Relaxed structures from a DFT study of Mg at the Σ9 (111)/(-1-15)[1-10] asymmetric tilt grain boundary in fcc Cu

They can include metastable forms and reference structures, such as a clean host or a free molecule. Learned potentials proposed many of the starting structures, and made any amorphous part.

A slab (215 Cu and 1 Mg atoms), relaxed in r2SCAN with the first 36 atoms held:
216
Lattice="7.5851 0 0 0 13.1378 0 0 0 36.36" pbc="T T F"
Cu 0.634 2.524 16.839
Cu 3.162 2.524 16.839
Cu 5.69 2.524 16.839
Cu 1.898 9.424 17.022
Cu 4.426 9.424 17.022
Cu 6.955 9.424 17.022
Cu 0.634 4.901 17.358
Cu 3.162 4.901 17.358
Cu 5.69 4.901 17.358
Cu 0.634 11.555 17.568
Cu 3.162 11.555 17.568
Cu 5.69 11.555 17.568
Cu 1.898 0.599 17.704
Cu 4.426 0.599 17.704
Cu 6.955 0.599 17.704
Cu 0.634 7.413 17.713
Cu 3.162 7.413 17.713
Cu 5.69 7.413 17.713
Cu 1.898 3.541 19.184
Cu 4.426 3.541 19.184
Cu 6.955 3.541 19.184
Cu 0.634 10.026 19.457
Cu 3.162 10.026 19.457
Cu 5.69 10.026 19.457
Cu 0.634 1.389 19.61
Cu 3.162 1.389 19.61
Cu 5.69 1.389 19.61
Cu 0.634 5.734 19.612
Cu 3.162 5.734 19.612
Cu 5.69 5.734 19.612
Cu 1.898 12.249 19.642
Cu 4.426 12.249 19.642
Cu 6.955 12.249 19.642
Cu 1.898 7.91 19.709
Cu 4.426 7.91 19.709
Cu 6.955 7.91 19.709
Mg 1.913 8.086 6.383
Cu 0.637 5.674 6.521
Cu 3.194 5.674 6.521
Cu 5.708 5.703 6.529
Cu 1.918 11.888 6.494
Cu 4.449 11.921 6.483
Cu 6.973 11.921 6.483
Cu 4.49 7.92 6.82
Cu 6.923 7.92 6.82
Cu 1.919 1.243 7.046
Cu 4.449 1.254 7.049
Cu 6.975 1.254 7.049
Cu 1.915 3.755 7.614
Cu 4.448 3.752 7.624
Cu 6.967 3.752 7.624
Cu 0.627 10.104 7.608
Cu 3.21 10.103 7.607
Cu 5.711 10.067 7.571
Cu 0.652 12.704 8.399
Cu 3.182 12.703 8.399
Cu 5.709 12.698 8.397
Cu 1.916 6.167 8.511
Cu 4.441 6.156 8.539
Cu 6.975 6.156 8.54
Cu 0.653 2.044 9.02
Cu 3.178 2.044 9.02
Cu 5.708 2.04 9.025
Cu 1.918 8.555 9.115
Cu 4.444 8.558 9.153
Cu 6.978 8.558 9.153
Cu 1.914 10.964 9.697
Cu 4.446 10.968 9.705
Cu 6.966 10.968 9.704
Cu 0.651 4.417 9.772
Cu 3.175 4.417 9.772
Cu 5.705 4.415 9.779
Cu 1.913 0.304 10.435
Cu 4.441 0.303 10.435
Cu 6.97 0.303 10.435
Cu 0.656 6.886 10.554
Cu 3.172 6.886 10.553
Cu 5.707 6.886 10.567
Cu 1.91 2.715 11.117
Cu 4.437 2.714 11.119
Cu 6.968 2.714 11.118
Cu 0.649 9.294 11.18
Cu 3.174 9.294 11.179
Cu 5.704 9.295 11.188
Cu 1.907 5.149 11.831
Cu 4.434 5.151 11.83
Cu 6.966 5.151 11.83
Cu 0.643 11.704 11.759
Cu 3.17 11.704 11.759
Cu 5.699 11.706 11.763
Cu 0.642 1.032 12.513
Cu 3.171 1.032 12.513
Cu 5.699 1.033 12.513
Cu 1.908 7.617 12.646
Cu 4.434 7.619 12.648
Cu 6.967 7.619 12.647
Cu 0.641 3.454 13.186
Cu 3.17 3.454 13.186
Cu 5.698 3.455 13.185
Cu 1.904 10.008 13.231
Cu 4.432 10.009 13.234
Cu 6.961 10.009 13.235
Cu 1.902 12.432 13.778
Cu 4.43 12.433 13.778
Cu 6.959 12.433 13.778
Cu 0.64 5.857 13.872
Cu 3.168 5.857 13.871
Cu 5.696 5.858 13.87
Cu 1.904 1.812 14.596
Cu 4.433 1.813 14.597
Cu 6.961 1.813 14.597
Cu 0.64 8.382 14.803
Cu 3.168 8.382 14.802
Cu 5.697 8.382 14.802
Cu 1.901 4.143 15.294
Cu 4.43 4.143 15.294
Cu 6.958 4.143 15.294
Cu 0.633 10.783 15.258
Cu 3.16 10.783 15.258
Cu 5.689 10.784 15.259
Cu 0.638 0.059 15.727
Cu 3.166 0.059 15.727
Cu 5.695 0.059 15.727
Cu 1.901 6.535 15.862
Cu 4.429 6.535 15.862
Cu 6.957 6.535 15.862
Cu 0.639 2.892 21.511
Cu 3.168 2.892 21.511
Cu 5.696 2.893 21.51
Cu 1.903 0.659 21.645
Cu 4.432 0.659 21.645
Cu 6.96 0.659 21.645
Cu 1.903 5.022 21.62
Cu 4.431 5.022 21.62
Cu 6.96 5.022 21.62
Cu 1.904 9.426 21.642
Cu 4.433 9.426 21.642
Cu 6.961 9.426 21.642
Cu 0.639 7.207 21.716
Cu 3.167 7.207 21.716
Cu 5.696 7.207 21.715
Cu 0.639 11.579 21.662
Cu 3.168 11.579 21.663
Cu 5.696 11.579 21.662
Cu 1.913 2.146 23.637
Cu 4.441 2.146 23.637
Cu 6.969 2.146 23.636
Cu 0.647 4.311 23.67
Cu 3.175 4.311 23.67
Cu 5.704 4.311 23.67
Cu 1.91 6.49 23.738
Cu 4.439 6.49 23.738
Cu 6.967 6.49 23.738
Cu 0.648 8.695 23.722
Cu 3.176 8.695 23.722
Cu 5.705 8.695 23.722
Cu 1.911 10.88 23.722
Cu 4.44 10.88 23.721
Cu 6.968 10.88 23.721
Cu 0.647 13.075 23.697
Cu 3.176 13.075 23.698
Cu 5.704 13.075 23.697
Cu 0.647 1.408 25.726
Cu 3.176 1.408 25.726
Cu 5.704 1.408 25.726
Cu 1.911 3.59 25.738
Cu 4.44 3.59 25.737
Cu 6.968 3.59 25.737
Cu 0.647 5.768 25.781
Cu 3.176 5.769 25.781
Cu 5.704 5.769 25.781
Cu 1.911 7.963 25.785
Cu 4.44 7.963 25.785
Cu 6.968 7.963 25.785
Cu 0.647 10.155 25.782
Cu 3.175 10.155 25.782
Cu 5.704 10.155 25.782
Cu 1.911 12.35 25.767
Cu 4.439 12.35 25.767
Cu 6.968 12.35 25.767
Cu 1.921 0.684 27.8
Cu 4.449 0.684 27.8
Cu 6.978 0.684 27.8
Cu 0.656 2.868 27.798
Cu 3.184 2.868 27.798
Cu 5.713 2.868 27.798
Cu 4.449 5.05 27.827
Cu 1.92 5.05 27.827
Cu 6.977 5.05 27.827
Cu 0.657 7.241 27.84
Cu 3.185 7.241 27.84
Cu 5.713 7.241 27.84
Cu 1.92 9.432 27.839
Cu 4.449 9.432 27.839
Cu 6.977 9.432 27.839
Cu 0.656 11.625 27.826
Cu 3.185 11.625 27.826
Cu 5.713 11.625 27.826
Cu 1.925 2.141 29.845
Cu 4.453 2.141 29.845
Cu 6.981 2.141 29.845
Cu 0.66 4.323 29.862
Cu 3.188 4.323 29.862
Cu 5.716 4.323 29.863
Cu 1.925 6.513 29.879
Cu 4.453 6.513 29.879
Cu 6.982 6.513 29.879
Cu 0.66 8.706 29.881
Cu 3.188 8.706 29.881
Cu 5.717 8.706 29.881
Cu 1.925 10.9 29.871
Cu 4.453 10.9 29.871
Cu 6.981 10.9 29.871
Cu 0.661 13.093 29.85
Cu 3.189 13.093 29.85
Cu 5.718 13.093 29.85

A slab (215 Cu and 1 Mg atoms), relaxed in r2SCAN with the first 36 atoms held:
216
Lattice="7.5851 0 0 0 13.1378 0 0 0 36.36" pbc="T T F"
Cu 0.634 2.524 16.839
Cu 3.162 2.524 16.839
Cu 5.69 2.524 16.839
Cu 1.898 9.424 17.022
Cu 4.426 9.424 17.022
Cu 6.955 9.424 17.022
Cu 0.634 4.901 17.358
Cu 3.162 4.901 17.358
Cu 5.69 4.901 17.358
Cu 0.634 11.555 17.568
Cu 3.162 11.555 17.568
Cu 5.69 11.555 17.568
Cu 1.898 0.599 17.704
Cu 4.426 0.599 17.704
Cu 6.955 0.599 17.704
Cu 0.634 7.413 17.713
Cu 3.162 7.413 17.713
Cu 5.69 7.413 17.713
Cu 1.898 3.541 19.184
Cu 4.426 3.541 19.184
Cu 6.955 3.541 19.184
Cu 0.634 10.026 19.457
Cu 3.162 10.026 19.457
Cu 5.69 10.026 19.457
Cu 0.634 1.389 19.61
Cu 3.162 1.389 19.61
Cu 5.69 1.389 19.61
Cu 0.634 5.734 19.612
Cu 3.162 5.734 19.612
Cu 5.69 5.734 19.612
Cu 1.898 12.249 19.642
Cu 4.426 12.249 19.642
Cu 6.955 12.249 19.642
Cu 1.898 7.91 19.709
Cu 4.426 7.91 19.709
Cu 6.955 7.91 19.709
Mg 1.918 11.915 6.1
Cu 0.651 5.736 6.537
Cu 3.178 5.736 6.536
Cu 5.707 5.723 6.539
Cu 4.501 11.87 6.529
Cu 6.921 11.869 6.528
Cu 1.912 7.949 6.802
Cu 4.439 7.926 6.806
Cu 6.97 7.926 6.806
Cu 4.438 1.232 7.033
Cu 6.987 1.231 7.033
Cu 1.921 1.34 7.071
Cu 1.913 3.804 7.631
Cu 4.439 3.766 7.608
Cu 6.973 3.766 7.608
Cu 0.649 10.047 7.58
Cu 3.188 10.047 7.579
Cu 5.711 10.012 7.587
Cu 0.67 12.699 8.357
Cu 3.163 12.699 8.357
Cu 5.709 12.722 8.43
Cu 1.915 6.179 8.548
Cu 4.443 6.161 8.548
Cu 6.972 6.161 8.548
Cu 0.642 2.055 9.024
Cu 3.188 2.056 9.024
Cu 5.708 2.05 9.002
Cu 4.445 8.545 9.166
Cu 6.976 8.545 9.166
Cu 1.918 8.561 9.16
Cu 1.914 10.972 9.674
Cu 4.438 10.966 9.677
Cu 6.975 10.967 9.678
Cu 0.648 4.423 9.782
Cu 3.176 4.423 9.782
Cu 5.704 4.415 9.774
Cu 1.913 0.304 10.411
Cu 4.435 0.309 10.43
Cu 6.975 0.309 10.431
Cu 0.65 6.886 10.58
Cu 3.176 6.886 10.58
Cu 5.706 6.881 10.58
Cu 1.909 2.713 11.117
Cu 4.44 2.714 11.118
Cu 6.963 2.714 11.118
Cu 0.648 9.302 11.186
Cu 3.175 9.302 11.185
Cu 5.704 9.301 11.184
Cu 5.699 11.708 11.745
Cu 1.907 5.147 11.839
Cu 4.435 5.146 11.837
Cu 6.963 5.146 11.837
Cu 0.644 11.707 11.751
Cu 3.169 11.707 11.75
Cu 0.644 1.029 12.506
Cu 3.168 1.029 12.505
Cu 5.698 1.031 12.509
Cu 1.908 7.623 12.66
Cu 4.437 7.624 12.658
Cu 6.965 7.624 12.658
Cu 0.64 3.451 13.187
Cu 3.169 3.451 13.187
Cu 5.697 3.452 13.189
Cu 1.904 10.013 13.234
Cu 4.433 10.014 13.234
Cu 6.96 10.014 13.234
Cu 1.901 12.433 13.776
Cu 4.43 12.433 13.773
Cu 6.958 12.433 13.773
Cu 0.639 5.857 13.874
Cu 3.168 5.857 13.873
Cu 5.696 5.857 13.873
Cu 1.903 1.811 14.595
Cu 4.431 1.81 14.593
Cu 6.961 1.81 14.593
Cu 0.64 8.386 14.809
Cu 3.169 8.386 14.809
Cu 5.697 8.386 14.81
Cu 1.901 4.141 15.294
Cu 4.429 4.141 15.295
Cu 6.958 4.141 15.295
Cu 0.632 10.786 15.259
Cu 3.161 10.786 15.259
Cu 5.689 10.786 15.259
Cu 0.637 0.059 15.726
Cu 3.166 0.059 15.727
Cu 5.694 0.059 15.727
Cu 1.901 6.535 15.862
Cu 4.429 6.535 15.862
Cu 6.957 6.534 15.863
Cu 0.639 2.893 21.51
Cu 3.167 2.893 21.51
Cu 5.696 2.893 21.51
Cu 1.903 0.659 21.645
Cu 4.431 0.659 21.645
Cu 6.96 0.659 21.645
Cu 1.903 5.023 21.62
Cu 4.431 5.023 21.62
Cu 6.959 5.023 21.62
Cu 1.904 9.426 21.642
Cu 4.433 9.426 21.642
Cu 6.961 9.426 21.642
Cu 0.639 7.207 21.716
Cu 3.167 7.207 21.716
Cu 5.695 7.207 21.716
Cu 0.639 11.579 21.663
Cu 3.168 11.579 21.663
Cu 5.696 11.579 21.662
Cu 1.912 2.146 23.636
Cu 4.441 2.146 23.636
Cu 6.969 2.146 23.636
Cu 0.647 4.312 23.67
Cu 3.175 4.312 23.67
Cu 5.703 4.312 23.67
Cu 1.91 6.49 23.738
Cu 4.438 6.49 23.738
Cu 6.967 6.49 23.738
Cu 0.647 8.695 23.722
Cu 3.176 8.695 23.722
Cu 5.704 8.695 23.722
Cu 1.911 10.88 23.722
Cu 4.439 10.88 23.722
Cu 6.967 10.88 23.722
Cu 0.647 13.075 23.697
Cu 3.175 13.075 23.697
Cu 5.704 13.075 23.698
Cu 0.647 1.409 25.726
Cu 3.175 1.409 25.726
Cu 5.703 1.409 25.726
Cu 1.911 3.59 25.737
Cu 4.439 3.59 25.737
Cu 6.968 3.59 25.737
Cu 0.647 5.769 25.781
Cu 3.175 5.769 25.781
Cu 5.703 5.769 25.781
Cu 1.911 7.964 25.786
Cu 4.439 7.964 25.786
Cu 6.968 7.964 25.786
Cu 0.646 10.156 25.783
Cu 3.175 10.156 25.783
Cu 5.703 10.156 25.783
Cu 1.91 12.35 25.767
Cu 4.438 12.35 25.767
Cu 6.967 12.35 25.767
Cu 1.92 0.684 27.8
Cu 4.449 0.684 27.8
Cu 6.977 0.684 27.8
Cu 0.655 2.868 27.798
Cu 3.183 2.868 27.798
Cu 5.712 2.868 27.798
Cu 1.919 5.05 27.827
Cu 4.448 5.05 27.827
Cu 6.976 5.05 27.827
Cu 0.656 7.241 27.84
Cu 3.184 7.241 27.84
Cu 5.713 7.241 27.84
Cu 1.919 9.433 27.839
Cu 4.448 9.433 27.839
Cu 6.976 9.433 27.839
Cu 0.655 11.626 27.826
Cu 3.184 11.626 27.826
Cu 5.712 11.626 27.826
Cu 1.924 2.141 29.845
Cu 4.452 2.141 29.845
Cu 6.981 2.141 29.845
Cu 0.659 4.323 29.862
Cu 3.188 4.323 29.862
Cu 5.716 4.323 29.862
Cu 1.924 6.513 29.879
Cu 4.452 6.513 29.879
Cu 6.981 6.513 29.879
Cu 0.66 8.706 29.881
Cu 3.188 8.706 29.881
Cu 5.716 8.706 29.881
Cu 1.924 10.901 29.872
Cu 4.452 10.901 29.872
Cu 6.981 10.901 29.872
Cu 0.66 13.094 29.85
Cu 3.189 13.094 29.85
Cu 5.717 13.094 29.85

A slab (215 Cu and 1 Mg atoms), relaxed in r2SCAN with the first 36 atoms held:
216
Lattice="7.5851 0 0 0 13.1378 0 0 0 36.36" pbc="T T F"
Cu 0.634 2.524 16.839
Cu 3.162 2.524 16.839
Cu 5.69 2.524 16.839
Cu 1.898 9.424 17.022
Cu 4.426 9.424 17.022
Cu 6.955 9.424 17.022
Cu 0.634 4.901 17.358
Cu 3.162 4.901 17.358
Cu 5.69 4.901 17.358
Cu 0.634 11.555 17.568
Cu 3.162 11.555 17.568
Cu 5.69 11.555 17.568
Cu 1.898 0.599 17.704
Cu 4.426 0.599 17.704
Cu 6.955 0.599 17.704
Cu 0.634 7.413 17.713
Cu 3.162 7.413 17.713
Cu 5.69 7.413 17.713
Cu 1.898 3.541 19.184
Cu 4.426 3.541 19.184
Cu 6.955 3.541 19.184
Cu 0.634 10.026 19.457
Cu 3.162 10.026 19.457
Cu 5.69 10.026 19.457
Cu 0.634 1.389 19.61
Cu 3.162 1.389 19.61
Cu 5.69 1.389 19.61
Cu 0.634 5.734 19.612
Cu 3.162 5.734 19.612
Cu 5.69 5.734 19.612
Cu 1.898 12.249 19.642
Cu 4.426 12.249 19.642
Cu 6.955 12.249 19.642
Cu 1.898 7.91 19.709
Cu 4.426 7.91 19.709
Cu 6.955 7.91 19.709
Cu 0.651 5.727 6.533
Cu 3.18 5.727 6.533
Cu 5.708 5.727 6.533
Cu 1.917 11.899 6.497
Cu 4.446 11.898 6.497
Cu 6.974 11.898 6.497
Cu 1.913 7.931 6.802
Cu 4.442 7.932 6.802
Cu 6.97 7.931 6.802
Cu 1.919 1.253 7.044
Cu 4.447 1.253 7.044
Cu 6.976 1.253 7.044
Cu 1.914 3.77 7.61
Cu 4.442 3.77 7.61
Cu 6.971 3.77 7.61
Cu 0.653 10.05 7.57
Cu 3.182 10.05 7.57
Cu 5.71 10.05 7.57
Cu 0.652 12.705 8.394
Cu 3.181 12.705 8.395
Cu 5.709 12.705 8.394
Cu 1.916 6.164 8.543
Cu 4.444 6.164 8.543
Cu 6.972 6.164 8.543
Cu 0.651 2.051 9.012
Cu 3.179 2.051 9.012
Cu 5.708 2.051 9.012
Cu 1.918 8.556 9.151
Cu 4.446 8.555 9.151
Cu 6.975 8.555 9.151
Cu 1.913 10.965 9.685
Cu 4.442 10.964 9.685
Cu 6.97 10.964 9.685
Cu 0.648 4.418 9.775
Cu 3.177 4.418 9.775
Cu 5.705 4.417 9.774
Cu 1.912 0.307 10.428
Cu 4.441 0.306 10.428
Cu 6.969 0.306 10.428
Cu 0.65 6.886 10.572
Cu 3.178 6.887 10.572
Cu 5.707 6.886 10.572
Cu 1.91 2.713 11.115
Cu 4.438 2.713 11.115
Cu 6.967 2.713 11.115
Cu 0.647 9.298 11.181
Cu 3.175 9.298 11.181
Cu 5.704 9.298 11.181
Cu 1.907 5.148 11.833
Cu 4.435 5.148 11.832
Cu 6.964 5.148 11.832
Cu 0.642 11.706 11.751
Cu 3.171 11.707 11.751
Cu 5.699 11.706 11.752
Cu 0.642 1.031 12.509
Cu 3.171 1.031 12.509
Cu 5.699 1.031 12.509
Cu 1.908 7.622 12.655
Cu 4.436 7.621 12.655
Cu 6.965 7.621 12.655
Cu 0.641 3.452 13.185
Cu 3.169 3.452 13.185
Cu 5.697 3.452 13.185
Cu 1.904 10.012 13.232
Cu 4.432 10.011 13.231
Cu 6.96 10.011 13.232
Cu 1.902 12.432 13.774
Cu 4.43 12.432 13.774
Cu 6.959 12.432 13.774
Cu 0.639 5.856 13.871
Cu 3.167 5.856 13.871
Cu 5.696 5.856 13.871
Cu 1.904 1.812 14.595
Cu 4.432 1.812 14.595
Cu 6.96 1.812 14.595
Cu 0.639 8.385 14.807
Cu 3.167 8.385 14.807
Cu 5.696 8.385 14.807
Cu 1.901 4.142 15.294
Cu 4.429 4.142 15.294
Cu 6.958 4.142 15.294
Cu 0.633 10.785 15.258
Cu 3.161 10.785 15.258
Cu 5.689 10.785 15.258
Cu 0.638 0.058 15.726
Cu 3.166 0.058 15.726
Cu 5.694 0.058 15.726
Cu 1.9 6.535 15.861
Cu 4.428 6.535 15.861
Cu 6.956 6.535 15.861
Cu 0.639 2.894 21.509
Cu 3.168 2.893 21.509
Cu 5.696 2.894 21.509
Cu 1.903 0.659 21.643
Cu 4.432 0.659 21.643
Cu 6.96 0.659 21.643
Cu 1.903 5.024 21.621
Cu 4.431 5.022 21.619
Cu 6.96 5.024 21.621
Cu 1.903 9.424 21.645
Cu 4.433 9.424 21.644
Cu 6.962 9.424 21.645
Cu 0.639 7.207 21.719
Cu 3.167 7.206 21.717
Cu 5.696 7.206 21.717
Cu 0.64 11.578 21.663
Cu 3.168 11.577 21.662
Cu 5.697 11.577 21.662
Cu 1.913 2.146 23.634
Cu 4.442 2.146 23.635
Cu 6.97 2.146 23.633
Cu 0.647 4.314 23.67
Cu 3.176 4.312 23.669
Cu 5.704 4.312 23.669
Cu 1.911 6.492 23.744
Cu 4.439 6.489 23.738
Cu 6.968 6.492 23.744
Cu 0.649 8.694 23.733
Cu 3.176 8.692 23.726
Cu 5.707 8.692 23.727
Cu 1.911 10.878 23.724
Cu 4.44 10.877 23.721
Cu 6.97 10.877 23.724
Cu 0.648 13.075 23.695
Cu 3.176 13.073 23.693
Cu 5.705 13.073 23.693
Cu 0.647 1.407 25.723
Cu 3.174 1.407 25.721
Cu 5.704 1.407 25.721
Cu 1.911 3.59 25.733
Cu 4.439 3.59 25.735
Cu 6.968 3.589 25.734
Cu 0.647 5.771 25.786
Cu 3.176 5.769 25.782
Cu 5.703 5.769 25.782
Cu 1.91 7.963 25.804
Cu 4.44 7.961 25.785
Cu 6.97 7.963 25.803
Cu 0.647 10.152 25.797
Cu 3.172 10.152 25.784
Cu 5.706 10.153 25.782
Cu 1.91 12.349 25.763
Cu 4.439 12.349 25.758
Cu 6.968 12.349 25.763
Cu 1.921 0.68 27.796
Cu 4.449 0.684 27.791
Cu 6.978 0.681 27.796
Cu 0.656 2.864 27.793
Cu 3.184 2.865 27.792
Cu 5.713 2.864 27.792
Cu 1.919 5.045 27.82
Cu 4.449 5.049 27.829
Cu 6.977 5.044 27.821
Cu 3.185 7.241 27.845
Cu 5.715 7.241 27.845
Cu 4.449 9.437 27.826
Cu 0.657 11.623 27.826
Cu 3.187 11.627 27.815
Cu 5.711 11.627 27.815
Cu 0.657 7.25 27.878
Cu 1.91 9.428 27.874
Cu 6.987 9.429 27.873
Cu 1.925 2.14 29.842
Cu 4.453 2.138 29.842
Cu 6.982 2.14 29.842
Cu 3.197 13.112 29.846
Cu 5.71 13.112 29.847
Cu 0.66 4.31 29.86
Cu 3.195 4.301 29.862
Cu 5.711 4.301 29.862
Cu 1.95 6.462 29.876
Cu 4.454 6.497 29.889
Cu 6.957 6.462 29.877
Cu 3.223 8.702 29.874
Cu 5.686 8.702 29.874
Cu 4.453 10.91 29.866
Cu 1.948 10.951 29.865
Cu 6.959 10.951 29.864
Cu 0.661 13.107 29.851
Mg 0.663 8.708 30.427

A slab (216 Cu and 1 Mg atoms), relaxed in r2SCAN with the first 36 atoms held:
217
Lattice="7.5851 0 0 0 13.1378 0 0 0 36.36" pbc="T T F"
Cu 0.634 2.524 16.839
Cu 3.162 2.524 16.839
Cu 5.69 2.524 16.839
Cu 1.898 9.424 17.022
Cu 4.426 9.424 17.022
Cu 6.955 9.424 17.022
Cu 0.634 4.901 17.358
Cu 3.162 4.901 17.358
Cu 5.69 4.901 17.358
Cu 0.634 11.555 17.568
Cu 3.162 11.555 17.568
Cu 5.69 11.555 17.568
Cu 1.898 0.599 17.704
Cu 4.426 0.599 17.704
Cu 6.955 0.599 17.704
Cu 0.634 7.413 17.713
Cu 3.162 7.413 17.713
Cu 5.69 7.413 17.713
Cu 1.898 3.541 19.184
Cu 4.426 3.541 19.184
Cu 6.955 3.541 19.184
Cu 0.634 10.026 19.457
Cu 3.162 10.026 19.457
Cu 5.69 10.026 19.457
Cu 0.634 1.389 19.61
Cu 3.162 1.389 19.61
Cu 5.69 1.389 19.61
Cu 0.634 5.734 19.612
Cu 3.162 5.734 19.612
Cu 5.69 5.734 19.612
Cu 1.898 12.249 19.642
Cu 4.426 12.249 19.642
Cu 6.955 12.249 19.642
Cu 1.898 7.91 19.709
Cu 4.426 7.91 19.709
Cu 6.955 7.91 19.709
Mg 0.653 3.166 5.533
Cu 0.651 5.688 6.518
Cu 3.168 5.703 6.51
Cu 5.719 5.704 6.511
Cu 1.917 11.908 6.496
Cu 4.446 11.902 6.501
Cu 6.975 11.907 6.496
Cu 1.909 7.92 6.803
Cu 4.44 7.913 6.795
Cu 6.973 7.92 6.802
Cu 1.912 1.266 7.013
Cu 4.446 1.257 7.039
Cu 6.982 1.267 7.012
Cu 4.445 3.759 7.613
Cu 3.182 10.048 7.563
Cu 5.71 10.048 7.563
Cu 0.653 10.051 7.564
Cu 1.955 3.781 7.656
Cu 6.934 3.782 7.654
Cu 0.652 12.706 8.399
Cu 3.179 12.712 8.394
Cu 5.711 12.712 8.393
Cu 1.916 6.172 8.548
Cu 4.444 6.153 8.526
Cu 6.973 6.172 8.548
Cu 0.651 2.04 9.043
Cu 3.181 2.039 9.026
Cu 5.707 2.039 9.026
Cu 1.917 8.558 9.148
Cu 4.446 8.551 9.143
Cu 6.975 8.557 9.148
Cu 1.916 10.962 9.682
Cu 4.442 10.962 9.681
Cu 6.968 10.962 9.682
Cu 0.649 4.422 9.779
Cu 3.182 4.421 9.787
Cu 5.701 4.42 9.786
Cu 1.915 0.302 10.429
Cu 4.441 0.3 10.434
Cu 6.968 0.302 10.429
Cu 0.65 6.892 10.578
Cu 3.182 6.886 10.572
Cu 5.702 6.887 10.572
Cu 1.913 2.717 11.127
Cu 4.438 2.712 11.127
Cu 6.963 2.716 11.127
Cu 0.647 9.3 11.18
Cu 3.176 9.295 11.179
Cu 5.703 9.296 11.178
Cu 0.642 11.705 11.749
Cu 4.436 5.15 11.838
Cu 1.907 5.152 11.836
Cu 6.965 5.152 11.836
Cu 3.17 11.702 11.751
Cu 5.699 11.702 11.751
Cu 0.642 1.03 12.507
Cu 3.17 1.03 12.511
Cu 5.699 1.03 12.511
Cu 1.909 7.623 12.656
Cu 4.437 7.622 12.658
Cu 6.964 7.623 12.656
Cu 0.641 3.454 13.187
Cu 3.17 3.454 13.193
Cu 5.697 3.455 13.193
Cu 1.904 10.011 13.232
Cu 4.432 10.011 13.231
Cu 6.961 10.011 13.232
Cu 1.901 12.432 13.774
Cu 4.43 12.431 13.774
Cu 6.959 12.431 13.774
Cu 0.64 5.859 13.875
Cu 3.167 5.858 13.874
Cu 5.697 5.859 13.874
Cu 1.903 1.811 14.595
Cu 4.432 1.811 14.595
Cu 6.961 1.811 14.595
Cu 0.64 8.385 14.808
Cu 3.169 8.385 14.809
Cu 5.697 8.385 14.809
Cu 1.901 4.142 15.295
Cu 4.43 4.143 15.299
Cu 6.958 4.142 15.296
Cu 0.633 10.785 15.258
Cu 3.161 10.784 15.258
Cu 5.689 10.785 15.258
Cu 0.638 0.058 15.726
Cu 3.166 0.058 15.726
Cu 5.695 0.058 15.726
Cu 1.901 6.535 15.863
Cu 4.429 6.535 15.862
Cu 6.957 6.535 15.864
Cu 0.64 2.892 21.511
Cu 3.168 2.892 21.51
Cu 5.696 2.892 21.51
Cu 1.903 0.658 21.645
Cu 4.432 0.658 21.644
Cu 6.96 0.659 21.645
Cu 1.903 5.021 21.62
Cu 4.431 5.021 21.619
Cu 6.96 5.021 21.62
Cu 1.904 9.425 21.642
Cu 4.433 9.426 21.642
Cu 6.961 9.426 21.642
Cu 0.639 7.206 21.715
Cu 3.167 7.206 21.715
Cu 5.696 7.206 21.715
Cu 0.639 11.579 21.662
Cu 3.168 11.579 21.662
Cu 5.696 11.579 21.662
Cu 1.913 2.144 23.636
Cu 4.441 2.144 23.636
Cu 6.97 2.144 23.636
Cu 0.647 4.31 23.67
Cu 3.176 4.31 23.669
Cu 5.704 4.31 23.669
Cu 1.911 6.489 23.737
Cu 4.439 6.489 23.737
Cu 6.967 6.489 23.737
Cu 0.648 8.694 23.721
Cu 3.176 8.694 23.721
Cu 5.705 8.694 23.721
Cu 1.911 10.879 23.721
Cu 4.44 10.879 23.721
Cu 6.968 10.879 23.721
Cu 0.647 13.073 23.697
Cu 3.176 13.073 23.697
Cu 5.704 13.073 23.697
Cu 0.648 1.407 25.725
Cu 3.176 1.407 25.725
Cu 5.704 1.407 25.725
Cu 1.911 3.589 25.736
Cu 4.44 3.589 25.736
Cu 6.968 3.589 25.736
Cu 0.647 5.767 25.78
Cu 3.176 5.767 25.78
Cu 5.704 5.767 25.78
Cu 1.912 7.962 25.784
Cu 4.44 7.962 25.784
Cu 6.969 7.962 25.784
Cu 0.647 10.154 25.782
Cu 3.176 10.154 25.782
Cu 5.704 10.154 25.782
Cu 1.911 12.349 25.766
Cu 4.439 12.349 25.766
Cu 6.968 12.349 25.766
Cu 1.922 0.682 27.798
Cu 4.45 0.682 27.799
Cu 6.978 0.682 27.798
Cu 0.656 2.866 27.796
Cu 3.185 2.866 27.797
Cu 5.713 2.866 27.797
Cu 1.921 5.048 27.826
Cu 4.449 5.048 27.826
Cu 6.977 5.048 27.826
Cu 0.657 7.239 27.839
Cu 3.186 7.239 27.839
Cu 5.714 7.239 27.839
Cu 1.921 9.431 27.838
Cu 4.449 9.431 27.838
Cu 6.977 9.431 27.838
Cu 0.657 11.624 27.825
Cu 3.185 11.624 27.825
Cu 5.713 11.624 27.825
Cu 1.925 2.139 29.843
Cu 4.453 2.139 29.843
Cu 6.982 2.139 29.842
Cu 0.661 13.092 29.848
Cu 3.19 13.092 29.848
Cu 5.718 13.092 29.848
Cu 0.66 4.321 29.86
Cu 3.188 4.321 29.861
Cu 5.717 4.321 29.86
Cu 1.925 6.511 29.877
Cu 4.454 6.511 29.877
Cu 6.982 6.511 29.877
Cu 0.661 8.704 29.879
Cu 3.189 8.704 29.879
Cu 5.717 8.704 29.879
Cu 1.925 10.899 29.869
Cu 4.453 10.899 29.869
Cu 6.982 10.899 29.869
